Relaxed structures from a DFT study of an adatom of Au on free-standing monolayer 1T-SnS2

They can include metastable forms and reference structures, such as a clean host or a free molecule. Learned potentials proposed many of the starting structures, and made any amorphous part.

A slab (AuS72Sn36, net moment 1 μB), relaxed in HSE06:
109
Lattice="21.9573 0 0 -10.9787 19.0156 0 0 0 19" pbc="T T F"
S 2.036 1.174 7.84
S 19.921 1.176 7.839
S 10.979 16.665 7.839
S 0 10.564 7.949
S -1.829 13.733 7.949
S 1.829 13.733 7.949
S 5.487 1.05 8.014
S 16.469 1.05 8.013
S 9.15 1.062 7.975
S 12.807 1.062 7.975
S 0 4.236 8.017
S 3.653 4.228 8.014
S 7.316 4.224 7.986
S 10.978 4.226 7.98
S 14.641 4.224 7.986
S 18.304 4.227 8.013
S -1.826 7.4 7.97
S 1.827 7.4 7.97
S 5.494 7.393 7.976
S 9.148 7.396 7.98
S 12.808 7.395 7.98
S 16.463 7.393 7.975
S -3.662 10.562 7.954
S 3.663 10.562 7.954
S 7.323 10.561 7.976
S 10.978 10.568 7.986
S 14.634 10.561 7.975
S -5.483 13.734 7.97
S 5.483 13.734 7.971
S 9.144 13.738 8.014
S 12.813 13.738 8.014
S -7.311 16.898 8.018
S -3.657 16.897 7.97
S 0 16.906 7.954
S 3.657 16.897 7.97
S 7.31 16.898 8.017
Sn -0.001 0 8.539
Sn 10.979 -0.001 9.417
Sn 9.151 3.172 9.434
Sn 12.806 3.172 9.434
Sn 7.322 6.339 9.435
Sn 10.978 6.339 9.43
Sn 14.635 6.339 9.434
Sn -3.666 6.361 9.435
Sn 0 6.369 9.443
Sn 3.665 6.36 9.437
Sn -5.488 9.508 9.417
Sn -1.83 9.516 9.404
Sn 1.83 9.516 9.405
Sn 5.488 9.508 9.418
Sn 9.15 9.505 9.435
Sn 12.807 9.505 9.434
Sn -7.303 12.661 9.436
Sn -3.653 12.672 9.404
Sn 0 12.677 9.395
Sn 3.653 12.672 9.405
Sn 7.303 12.661 9.436
Sn -5.462 15.83 9.443
Sn -1.822 15.843 9.404
Sn 1.822 15.843 9.405
Sn 5.462 15.831 9.443
Sn -3.637 19.01 9.436
Sn 3.637 19.01 9.435
Sn -1.831 3.219 9.498
Sn 1.83 3.219 9.497
Sn 5.497 3.174 9.453
Sn 16.46 3.173 9.452
Sn 10.979 12.669 9.453
Sn -9.106 15.82 9.498
Sn 9.105 15.821 9.496
Sn -7.275 18.991 9.498
Sn 7.275 18.99 9.497
S 3.65 2.108 10.903
S 7.329 2.116 10.891
S 10.979 2.109 10.877
S 14.628 2.117 10.891
S 18.306 2.108 10.903
S 5.497 5.289 10.892
S 9.152 5.284 10.883
S 12.806 5.284 10.882
S 16.46 5.289 10.891
S -1.85 5.354 10.905
S 1.849 5.353 10.905
S 10.979 8.448 10.883
S -3.663 8.474 10.87
S 0 8.482 10.871
S 3.663 8.474 10.871
S 7.316 8.453 10.879
S 14.641 8.453 10.878
S -5.471 11.606 10.87
S -1.825 11.623 10.853
S 1.825 11.623 10.854
S 5.471 11.607 10.871
S 9.147 11.611 10.892
S 12.81 11.61 10.891
S -7.266 14.737 10.905
S 7.267 14.737 10.905
S -3.633 14.774 10.871
S 0 14.784 10.853
S 3.632 14.774 10.871
S 10.978 14.801 10.903
S -5.416 17.94 10.905
S 5.417 17.94 10.904
S -1.808 17.951 10.87
S 1.808 17.951 10.87
S -0.001 2.408 11.039
S -8.89 17.81 11.042
S 8.892 17.811 11.038
Au -10.975 19.012 11.161

A slab (AuS72Sn36, charge -1), relaxed in r2SCAN+rVV10:
109
Lattice="21.931 0 0 -10.9655 18.9928 0 0 0 19" pbc="T T F"
S 19.94 1.196 7.72
S 3.651 10.538 7.744
S 1.817 13.712 7.73
S 5.46 13.705 7.719
S 11.005 16.671 7.72
S -0.014 16.886 7.745
S 3.633 16.87 7.719
S 7.288 16.87 7.724
S 9.14 1.068 7.785
S 12.775 1.066 7.752
S 16.442 1.069 7.77
S 7.301 4.215 7.816
S 10.961 4.218 7.777
S 14.624 4.226 7.779
S 18.288 4.22 7.831
S -1.806 7.384 7.802
S 1.813 7.38 7.801
S 5.495 7.383 7.784
S 9.133 7.385 7.777
S 12.802 7.392 7.778
S 16.443 7.392 7.784
S -0.006 10.54 7.76
S 7.31 10.531 7.752
S 14.623 10.545 7.785
S -3.657 10.551 7.773
S 10.971 10.553 7.779
S -5.474 13.737 7.803
S -1.841 13.719 7.761
S 9.146 13.705 7.77
S 12.798 13.728 7.831
S -3.669 16.874 7.802
S 5.461 1.05 7.889
S 2.005 1.158 7.884
S 0.013 4.203 7.918
S 3.639 4.206 7.888
S -7.319 16.903 7.918
Sn 10.85 18.926 8.81
Sn 10.969 0.001 9.224
Sn 12.793 3.168 9.238
Sn 10.969 6.334 9.244
Sn -5.482 9.498 9.246
Sn -1.827 9.5 9.24
Sn 1.83 9.499 9.23
Sn 5.484 9.5 9.223
Sn 9.139 9.496 9.238
Sn 7.294 12.648 9.21
Sn -3.653 12.661 9.24
Sn -0.002 12.661 9.211
Sn 3.648 12.658 9.192
Sn -1.825 15.829 9.231
Sn 1.82 15.824 9.192
Sn 5.459 15.814 9.181
Sn 9.083 15.796 9.239
Sn 3.634 18.987 9.211
Sn 7.256 18.961 9.239
Sn 7.337 0.005 9.285
Sn 5.501 3.177 9.337
Sn 9.146 3.171 9.264
Sn 16.437 3.167 9.263
Sn -3.661 6.348 9.27
Sn 7.318 6.336 9.263
Sn 14.62 6.332 9.251
Sn 0.007 6.351 9.312
Sn 3.672 6.353 9.283
Sn 12.793 9.496 9.251
Sn -7.299 12.649 9.27
Sn 10.961 12.652 9.263
Sn -5.463 15.824 9.313
Sn 1.848 3.211 9.434
Sn 20.072 3.197 9.363
Sn 12.804 15.785 9.363
Sn -7.262 18.989 9.434
S 10.981 2.106 10.707
S 14.606 2.113 10.705
S 18.238 2.079 10.742
S 9.152 5.285 10.722
S 12.797 5.274 10.709
S 16.423 5.275 10.729
S 10.966 8.446 10.709
S 14.621 8.442 10.715
S -3.661 8.468 10.719
S 0.002 8.482 10.729
S 3.674 8.487 10.712
S 7.314 8.458 10.706
S -5.463 11.589 10.72
S -1.823 11.609 10.697
S 1.834 11.616 10.678
S 5.463 11.603 10.676
S 9.132 11.593 10.705
S 12.779 11.585 10.73
S 7.261 14.743 10.676
S -3.619 14.754 10.73
S 0.011 14.774 10.678
S 3.64 14.764 10.656
S 10.919 14.755 10.742
S 8.967 17.839 10.676
S -1.779 17.932 10.713
S 1.814 17.924 10.677
S 5.432 17.91 10.676
S 7.361 2.132 10.766
S -1.856 5.347 10.779
S 5.526 5.31 10.765
S 1.867 5.385 10.804
S -7.264 14.713 10.78
S -5.369 17.918 10.805
S 3.706 2.141 10.865
S -0.027 2.589 11.105
S -8.739 17.676 11.104
Au 0.747 0.433 11.281

A slab (AuS72Sn36, charge -1), relaxed in r2SCAN+rVV10:
109
Lattice="21.931 0 0 -10.9655 18.9928 0 0 0 19" pbc="T T F"
S 2.1 1.212 7.853
S 19.834 1.212 7.851
S 10.966 16.568 7.854
S 9.152 1.063 8.027
S 12.781 1.063 8.026
S 0.002 4.237 8.047
S 7.312 4.222 8.035
S 10.967 4.215 8.031
S 14.621 4.222 8.034
S -1.816 7.402 8.018
S 1.819 7.402 8.019
S 5.497 7.395 8.027
S 9.133 7.39 8.032
S 12.799 7.391 8.031
S 16.436 7.395 8.025
S 7.311 10.538 8.028
S 14.622 10.538 8.027
S -3.655 10.552 8.014
S 0.001 10.553 8.011
S 3.658 10.552 8.015
S 10.966 10.552 8.037
S -5.464 13.72 8.021
S -1.827 13.718 8.012
S 1.829 13.718 8.013
S 5.466 13.719 8.022
S -7.295 16.875 8.049
S -3.646 16.867 8.021
S 0.001 16.885 8.015
S 3.648 16.867 8.02
S 7.298 16.875 8.049
S 5.489 1.054 8.053
S 16.443 1.054 8.052
S 3.657 4.227 8.053
S 18.276 4.227 8.051
S 9.134 13.714 8.055
S 12.799 13.714 8.055
Sn 0.001 -0.001 8.538
Sn 10.966 0.002 9.489
Sn -1.829 3.203 9.532
Sn 1.831 3.203 9.535
Sn 5.489 3.169 9.514
Sn 9.14 3.168 9.501
Sn 12.793 3.168 9.501
Sn 16.444 3.169 9.513
Sn -3.66 6.349 9.498
Sn 3.662 6.349 9.5
Sn 7.313 6.332 9.502
Sn 10.967 6.332 9.496
Sn 14.62 6.332 9.5
Sn 0.001 6.354 9.502
Sn -5.482 9.497 9.488
Sn -1.827 9.502 9.479
Sn 1.829 9.502 9.479
Sn 5.484 9.497 9.49
Sn 9.14 9.496 9.503
Sn 12.793 9.496 9.502
Sn -7.298 12.65 9.502
Sn 7.299 12.65 9.502
Sn -3.651 12.66 9.48
Sn 0.001 12.663 9.476
Sn 3.653 12.66 9.481
Sn 10.966 12.657 9.516
Sn -9.106 15.808 9.537
Sn -5.462 15.817 9.504
Sn -1.823 15.827 9.48
Sn 1.824 15.827 9.48
Sn 5.464 15.817 9.504
Sn 9.108 15.808 9.537
Sn -7.276 18.977 9.534
Sn -3.637 18.99 9.5
Sn 3.639 18.99 9.5
Sn 7.279 18.978 9.533
S -1.828 11.607 10.946
S 1.829 11.607 10.947
S 0.001 14.774 10.947
S 3.649 2.107 10.974
S 7.322 2.126 10.975
S 10.967 2.11 10.963
S 14.611 2.127 10.974
S 18.284 2.107 10.973
S -1.838 5.335 10.974
S 1.839 5.335 10.975
S 5.502 5.279 10.974
S 9.139 5.276 10.965
S 12.795 5.276 10.964
S 16.431 5.279 10.973
S 7.31 8.443 10.964
S 10.967 8.442 10.965
S 14.623 8.442 10.963
S -3.66 8.465 10.956
S 0.001 8.467 10.956
S 3.661 8.465 10.957
S -5.464 11.591 10.957
S 5.466 11.591 10.959
S 9.146 11.59 10.976
S 12.787 11.59 10.976
S -7.264 14.734 10.978
S 7.266 14.735 10.978
S -3.632 14.761 10.957
S 3.634 14.761 10.958
S 10.967 14.781 10.976
S -5.426 17.92 10.976
S -1.804 17.932 10.957
S 1.806 17.932 10.957
S 5.428 17.92 10.976
Au 0.002 0.002 11.149
S 0.001 2.406 11.1
S -8.881 17.792 11.101
S 8.884 17.793 11.1

A slab (AuS72Sn36, charge -1), relaxed in HSE06:
109
Lattice="21.9573 0 0 -10.9787 19.0156 0 0 0 19" pbc="T T F"
S 2.186 1.261 7.826
S 19.774 1.262 7.826
S 10.978 16.493 7.824
S 0 4.253 8.029
S -1.828 7.415 8.03
S 1.83 7.415 8.031
S -3.663 10.563 8.032
S 0.001 10.57 8.023
S 3.664 10.562 8.034
S -5.472 13.725 8.028
S -1.825 13.732 8.022
S 1.826 13.731 8.023
S 5.472 13.725 8.03
S -7.297 16.891 8.026
S -3.643 16.893 8.028
S 0 16.908 8.031
S 3.643 16.892 8.029
S 7.296 16.89 8.027
S 5.536 1.058 8.059
S 9.167 1.067 8.057
S 12.791 1.067 8.056
S 16.423 1.058 8.058
S 7.331 4.234 8.07
S 10.979 4.228 8.076
S 14.627 4.233 8.068
S 3.683 4.266 8.062
S 18.276 4.266 8.06
S 5.507 7.406 8.06
S 9.15 7.395 8.078
S 12.807 7.395 8.076
S 16.451 7.406 8.057
S 7.319 10.544 8.06
S 14.638 10.545 8.057
S 10.978 10.551 8.07
S 9.127 13.693 8.06
S 12.831 13.693 8.059
Sn 0.001 -0.001 8.505
Sn 10.979 0.001 9.5
Sn -1.838 3.192 9.488
Sn 1.84 3.192 9.489
Sn 5.495 3.173 9.515
Sn 9.15 3.171 9.526
Sn 12.808 3.171 9.525
Sn 16.463 3.173 9.513
Sn 7.32 6.34 9.528
Sn 10.979 6.339 9.53
Sn 14.638 6.34 9.525
Sn -3.666 6.357 9.501
Sn 0 6.353 9.485
Sn 3.666 6.357 9.504
Sn -5.49 9.508 9.5
Sn -1.829 9.512 9.475
Sn 1.829 9.512 9.477
Sn 5.49 9.508 9.504
Sn 9.149 9.507 9.528
Sn 12.809 9.507 9.526
Sn -7.307 12.663 9.501
Sn -3.656 12.677 9.474
Sn 0 12.678 9.47
Sn 3.657 12.677 9.476
Sn 7.307 12.663 9.503
Sn 10.979 12.671 9.515
Sn -9.134 15.827 9.485
Sn -5.478 15.841 9.482
Sn -1.827 15.845 9.474
Sn 1.828 15.844 9.475
Sn 5.478 15.84 9.483
Sn 9.135 15.827 9.486
Sn -7.294 19.014 9.485
Sn -3.64 19.013 9.501
Sn 3.641 19.013 9.501
Sn 7.295 19.013 9.485
S 3.659 2.11 10.942
S 18.3 2.111 10.94
S -1.843 5.332 10.936
S 1.843 5.332 10.937
S -3.66 8.471 10.944
S 0 8.471 10.932
S 3.66 8.471 10.947
S -5.473 11.612 10.944
S -1.827 11.623 10.925
S 1.827 11.623 10.927
S 5.473 11.612 10.947
S -7.283 14.756 10.934
S -3.643 14.782 10.93
S 0 14.788 10.925
S 3.643 14.782 10.932
S 7.283 14.756 10.936
S 10.979 14.793 10.941
S -5.441 17.947 10.934
S 5.441 17.947 10.934
S -1.813 17.951 10.944
S 1.813 17.951 10.944
S 7.33 2.121 10.969
S 10.979 2.109 10.969
S 14.629 2.122 10.968
S 0 2.411 11.036
S 5.502 5.287 10.971
S 9.152 5.284 10.978
S 12.807 5.284 10.977
S 16.456 5.287 10.968
S 10.979 8.45 10.978
S 7.316 8.454 10.973
S 14.643 8.454 10.97
S 9.152 11.609 10.971
S 12.807 11.609 10.969
S -8.894 17.814 11.029
S 8.894 17.813 11.03
Au -0.001 0.003 11.176

A slab (AuS72Sn36, charge -2, net moment 1 μB), relaxed in r2SCAN+rVV10:
109
Lattice="21.931 0 0 -10.9655 18.9928 0 0 0 19" pbc="T T F"
S 2.013 1.126 7.706
S 19.916 1.127 7.714
S -0.002 4.243 7.709
S 3.67 4.225 7.748
S -1.836 7.415 7.708
S 1.834 7.416 7.702
S 5.494 7.401 7.73
S 16.439 7.4 7.742
S -3.666 10.556 7.731
S 0 10.566 7.713
S 3.666 10.558 7.724
S -1.828 13.729 7.739
S 1.829 13.73 7.738
S 0.001 16.879 7.747
S 5.48 1.047 7.809
S 16.453 1.049 7.82
S 9.137 1.059 7.758
S 12.798 1.06 7.764
S 7.313 4.211 7.754
S 10.969 4.215 7.758
S 14.621 4.21 7.765
S 18.261 4.225 7.759
S 9.147 7.396 7.759
S 12.789 7.395 7.764
S 7.322 10.549 7.769
S 14.612 10.548 7.775
S 10.967 10.56 7.804
S -5.491 13.735 7.788
S 5.492 13.737 7.787
S -3.67 16.868 7.781
S 3.672 16.87 7.786
S 9.137 13.747 7.883
S 12.795 13.746 7.883
S 10.966 16.689 7.892
S -7.337 16.868 7.906
S 7.337 16.87 7.911
Sn 0.001 0.144 8.83
Sn 7.327 0 9.247
Sn 10.966 0.002 9.221
Sn -1.828 3.233 9.23
Sn 1.829 3.233 9.223
Sn 5.489 3.177 9.241
Sn 9.139 3.168 9.227
Sn 12.793 3.168 9.234
Sn 7.313 6.333 9.217
Sn 10.966 6.329 9.228
Sn 14.62 6.332 9.229
Sn -3.66 6.355 9.204
Sn 0.001 6.361 9.171
Sn 3.661 6.355 9.192
Sn -5.482 9.496 9.215
Sn -1.828 9.508 9.181
Sn 1.829 9.508 9.175
Sn 5.483 9.496 9.206
Sn -3.654 12.661 9.216
Sn 0.001 12.667 9.192
Sn 3.656 12.662 9.213
Sn -1.825 15.829 9.217
Sn 1.826 15.829 9.219
Sn 14.605 0 9.256
Sn 16.444 3.177 9.255
Sn 9.139 9.491 9.25
Sn 12.793 9.49 9.255
Sn 7.302 12.64 9.274
Sn 10.966 12.645 9.331
Sn 14.63 12.64 9.277
Sn -5.47 15.815 9.299
Sn 5.471 15.815 9.302
Sn 3.698 0.014 9.353
Sn 18.234 0.013 9.363
Sn -9.107 15.791 9.438
Sn 9.108 15.791 9.439
S 0.003 8.471 10.646
S 7.324 2.133 10.707
S 10.965 2.119 10.695
S 14.606 2.133 10.718
S 3.65 2.177 10.729
S 18.285 2.177 10.739
S 0.003 2.31 10.666
S -1.835 5.336 10.671
S 1.84 5.337 10.664
S 5.487 5.29 10.686
S 9.142 5.274 10.692
S 12.787 5.273 10.698
S 16.446 5.29 10.699
S 7.298 8.439 10.691
S 10.964 8.425 10.711
S 14.633 8.44 10.7
S -3.649 8.463 10.669
S 3.651 8.462 10.66
S -5.458 11.57 10.704
S -1.814 11.601 10.665
S 1.816 11.6 10.662
S 5.459 11.568 10.699
S -3.617 14.762 10.714
S 0 14.77 10.677
S 3.618 14.76 10.715
S -1.807 17.933 10.697
S 1.806 17.931 10.701
S 9.121 11.552 10.758
S 12.81 11.553 10.761
S -7.231 14.683 10.801
S 7.231 14.68 10.801
S -5.393 17.929 10.767
S 5.394 17.926 10.774
S 10.966 14.721 10.869
S -8.71 17.727 11.115
S 8.712 17.724 11.121
Au 10.966 18.108 11.298

A slab (AuS72Sn36, charge -2, net moment 1 μB), relaxed in r2SCAN+rVV10:
109
Lattice="21.931 0 0 -10.9655 18.9928 0 0 0 19" pbc="T T F"
S 2.012 1.124 7.713
S 9.144 1.062 7.748
S 19.927 1.121 7.72
S 0.007 4.239 7.709
S 3.673 4.224 7.747
S 7.319 4.212 7.749
S 10.972 4.215 7.749
S -1.827 7.412 7.698
S 1.841 7.413 7.699
S 5.499 7.402 7.729
S 12.794 7.395 7.75
S 16.446 7.396 7.725
S -3.656 10.554 7.711
S 0.007 10.564 7.701
S 3.675 10.557 7.722
S -1.82 13.729 7.721
S 1.839 13.732 7.731
S 0.012 16.879 7.735
S 5.483 1.049 7.803
S 16.462 1.048 7.819
S 12.806 1.059 7.756
S 14.63 4.208 7.755
S 18.266 4.221 7.753
S 9.151 7.396 7.752
S 7.325 10.55 7.766
S 14.615 10.546 7.755
S 10.972 10.56 7.793
S -5.485 13.737 7.768
S 5.499 13.738 7.787
S -3.665 16.87 7.765
S 3.68 16.87 7.783
S 12.797 13.749 7.87
S 9.142 13.75 7.88
S 10.969 16.7 7.898
S -7.333 16.871 7.898
S 7.345 16.871 7.915
Sn 0.006 0.145 8.842
Sn 7.333 0 9.235
Sn 10.972 0.002 9.212
Sn -1.823 3.233 9.228
Sn 1.836 3.233 9.224
Sn 5.495 3.177 9.239
Sn 9.145 3.169 9.22
Sn 12.799 3.168 9.225
Sn 16.449 3.177 9.25
Sn 7.318 6.333 9.215
Sn 10.972 6.33 9.219
Sn 14.626 6.333 9.214
Sn -3.654 6.355 9.192
Sn 0.007 6.36 9.166
Sn 3.667 6.355 9.192
Sn -5.475 9.496 9.195
Sn -1.822 9.507 9.166
Sn 1.835 9.507 9.171
Sn 5.488 9.496 9.205
Sn 9.145 9.491 9.244
Sn 12.8 9.49 9.238
Sn -3.648 12.661 9.194
Sn 0.007 12.667 9.179
Sn 3.662 12.661 9.21
Sn -1.819 15.829 9.201
Sn 1.832 15.829 9.212
Sn 14.611 0 9.252
Sn -7.295 12.639 9.256
Sn 7.308 12.639 9.273
Sn 10.972 12.645 9.321
Sn -5.464 15.814 9.281
Sn 5.477 15.814 9.304
Sn 3.706 0.013 9.353
Sn 18.238 0.012 9.369
Sn -9.099 15.79 9.432
Sn 9.113 15.789 9.441
S 0.004 8.472 10.638
S -1.811 11.6 10.648
S 7.333 2.131 10.7
S 10.969 2.119 10.686
S 14.612 2.135 10.712
S 3.655 2.177 10.728
S 18.288 2.18 10.739
S 0.009 2.311 10.669
S -1.83 5.337 10.666
S 1.844 5.335 10.664
S 5.493 5.29 10.685
S 9.149 5.272 10.685
S 12.795 5.276 10.687
S 16.45 5.292 10.688
S 7.304 8.439 10.688
S 10.975 8.426 10.699
S 14.639 8.441 10.682
S -3.643 8.466 10.653
S 3.657 8.463 10.659
S -5.451 11.571 10.683
S 1.819 11.601 10.655
S 5.464 11.567 10.698
S 12.819 11.552 10.745
S -3.613 14.76 10.694
S 0.004 14.77 10.665
S 3.62 14.76 10.712
S -1.802 17.931 10.684
S 1.809 17.93 10.694
S 9.13 11.552 10.753
S -7.219 14.679 10.786
S 7.239 14.678 10.803
S -5.384 17.923 10.756
S 5.397 17.927 10.777
S 10.974 14.718 10.865
S -8.701 17.722 11.116
S 8.719 17.721 11.126
Au 10.974 18.097 11.302

A slab (AuS72Sn36, charge -2, net moment 3 μB), relaxed in r2SCAN+rVV10:
109
Lattice="21.931 0 0 -10.9655 18.9928 0 0 0 19" pbc="T T F"
S 9.137 1.046 7.745
S 1.977 1.076 7.713
S 19.953 1.076 7.721
S 0 4.234 7.695
S 3.678 4.235 7.725
S 7.317 4.222 7.736
S 10.969 4.23 7.74
S 14.619 4.22 7.745
S 18.254 4.233 7.735
S -1.84 7.394 7.698
S 1.841 7.395 7.696
S 5.494 7.391 7.721
S 9.149 7.392 7.746
S 12.786 7.391 7.748
S 16.44 7.388 7.725
S -3.663 10.563 7.721
S 0.002 10.57 7.707
S 3.667 10.565 7.724
S -1.826 13.714 7.736
S 1.832 13.716 7.742
S 0.004 16.884 7.741
S 5.485 1.032 7.796
S 12.801 1.045 7.753
S 16.449 1.031 7.811
S 7.324 10.572 7.767
S 10.967 10.582 7.796
S 14.609 10.57 7.764
S -5.493 13.725 7.788
S 5.497 13.728 7.799
S -3.667 16.879 7.776
S 3.673 16.88 7.789
S 9.14 13.754 7.893
S 12.792 13.753 7.888
S 10.965 16.783 7.939
S -7.336 16.875 7.911
S 7.337 16.876 7.923
Sn 0.002 0.168 8.855
Sn 10.967 -0.001 9.214
Sn -1.844 3.234 9.205
Sn 1.846 3.234 9.198
Sn 5.502 3.175 9.225
Sn 9.144 3.168 9.214
Sn 12.789 3.168 9.22
Sn 16.432 3.175 9.238
Sn 7.318 6.333 9.204
Sn 10.967 6.33 9.214
Sn 14.616 6.333 9.21
Sn -3.664 6.352 9.188
Sn 0.002 6.356 9.158
Sn 3.667 6.352 9.182
Sn -5.481 9.495 9.203
Sn -1.827 9.503 9.173
Sn 1.83 9.503 9.173
Sn 5.484 9.495 9.204
Sn 9.141 9.493 9.243
Sn 12.793 9.492 9.242
Sn -3.649 12.656 9.213
Sn 0.002 12.662 9.192
Sn 3.653 12.656 9.221
Sn -1.819 15.824 9.215
Sn 1.822 15.824 9.223
Sn -3.625 18.99 9.237
Sn -7.296 12.639 9.273
Sn 7.299 12.639 9.282
Sn 10.967 12.649 9.331
Sn -5.457 15.811 9.3
Sn 5.46 15.811 9.315
Sn 3.628 18.99 9.252
Sn 3.723 0.006 9.355
Sn 18.212 0.006 9.368
Sn -9.09 15.792 9.458
Sn 9.093 15.792 9.465
S 0.003 2.227 10.619
S 0.002 8.447 10.64
S 7.327 2.115 10.696
S 10.965 2.108 10.686
S 14.605 2.117 10.708
S 3.649 2.167 10.715
S 18.288 2.168 10.727
S -1.832 5.327 10.656
S 1.838 5.326 10.652
S 5.482 5.296 10.671
S 9.144 5.284 10.679
S 12.788 5.285 10.683
S 16.453 5.299 10.68
S -3.645 8.441 10.658
S 3.649 8.438 10.657
S 7.301 8.427 10.685
S 10.967 8.415 10.701
S 14.633 8.429 10.687
S -5.454 11.573 10.699
S -1.812 11.6 10.662
S 1.813 11.599 10.665
S 5.457 11.571 10.705
S -3.612 14.746 10.716
S 3.613 14.745 10.727
S 0 14.752 10.681
S -1.805 17.94 10.693
S 1.804 17.94 10.701
S 9.12 11.567 10.757
S 12.817 11.568 10.754
S -7.223 14.668 10.808
S 7.228 14.666 10.819
S -5.378 17.942 10.767
S 5.382 17.942 10.782
S 10.969 14.724 10.879
S -8.705 17.749 11.126
S 8.711 17.748 11.136
Au 10.969 18.103 11.305

A slab (AuS72Sn36, charge -2, net moment 1 μB), relaxed in r2SCAN+rVV10:
109
Lattice="21.931 0 0 -10.9655 18.9928 0 0 0 19" pbc="T T F"
S 12.776 1.061 7.741
S 19.951 1.182 7.711
S -0.011 10.546 7.744
S 3.656 10.541 7.729
S 7.305 10.536 7.739
S -1.839 13.713 7.744
S 1.815 13.712 7.715
S 5.462 13.697 7.704
S 10.998 16.69 7.71
S -0.009 16.891 7.73
S 3.625 16.878 7.705
S 7.29 16.873 7.706
S 9.138 1.069 7.774
S 16.436 1.07 7.755
S 7.306 4.219 7.807
S 10.956 4.225 7.771
S 14.629 4.23 7.769
S 18.283 4.225 7.82
S -1.81 7.382 7.789
S 1.815 7.372 7.789
S 5.493 7.381 7.773
S 9.136 7.377 7.77
S 12.799 7.391 7.771
S 16.445 7.384 7.773
S -3.653 10.554 7.756
S 10.977 10.556 7.768
S 14.616 10.552 7.772
S -5.478 13.737 7.789
S 9.143 13.702 7.753
S 12.799 13.724 7.818
S -3.674 16.881 7.789
S 5.459 1.041 7.881
S 1.992 1.151 7.89
S 0.024 4.208 7.907
S 3.63 4.21 7.88
S -7.31 16.913 7.908
Sn 10.839 18.922 8.833
Sn 10.967 0.001 9.214
Sn 12.792 3.168 9.233
Sn 10.968 6.334 9.24
Sn 14.619 6.332 9.245
Sn -5.483 9.497 9.235
Sn -1.829 9.499 9.226
Sn 1.828 9.499 9.217
Sn 5.483 9.499 9.213
Sn 9.138 9.496 9.231
Sn 12.792 9.496 9.244
Sn 7.292 12.647 9.199
Sn -3.655 12.661 9.226
Sn -0.004 12.661 9.196
Sn 3.646 12.657 9.179
Sn -1.826 15.829 9.217
Sn 1.818 15.824 9.18
Sn 5.457 15.814 9.168
Sn 9.08 15.793 9.222
Sn 3.631 18.987 9.201
Sn 7.25 18.962 9.224
Sn 7.335 0.005 9.275
Sn 5.498 3.176 9.33
Sn 9.144 3.171 9.258
Sn 16.436 3.166 9.255
Sn -3.662 6.347 9.26
Sn 0.005 6.35 9.302
Sn 7.316 6.336 9.257
Sn 3.671 6.352 9.274
Sn -7.301 12.65 9.259
Sn 10.959 12.653 9.253
Sn -5.465 15.825 9.302
Sn 1.844 3.212 9.434
Sn 20.071 3.197 9.359
Sn 12.803 15.786 9.358
Sn -7.263 18.986 9.435
S 3.631 14.76 10.646
S 10.973 2.101 10.702
S 14.608 2.105 10.699
S 18.224 2.07 10.735
S 9.151 5.285 10.718
S 12.793 5.282 10.707
S 16.424 5.277 10.723
S 10.969 8.441 10.706
S 14.614 8.439 10.709
S -3.658 8.463 10.709
S -0.007 8.48 10.718
S 3.676 8.482 10.703
S 7.305 8.455 10.701
S -5.467 11.595 10.709
S -1.824 11.61 10.684
S 1.828 11.623 10.666
S 5.462 11.603 10.666
S 9.126 11.601 10.696
S 12.78 11.588 10.721
S -3.626 14.749 10.718
S 7.263 14.736 10.665
S 10.903 14.749 10.734
S 0.013 14.767 10.666
S 8.965 17.839 10.662
S -1.783 17.938 10.704
S 1.813 17.923 10.668
S 5.427 17.916 10.666
S 7.365 2.124 10.761
S 5.52 5.319 10.76
S -1.861 5.359 10.774
S 1.869 5.391 10.799
S -7.256 14.704 10.774
S -5.364 17.918 10.8
S 3.7 2.138 10.866
S -0.028 2.59 11.118
S -8.738 17.676 11.118
Au 0.773 0.449 11.296
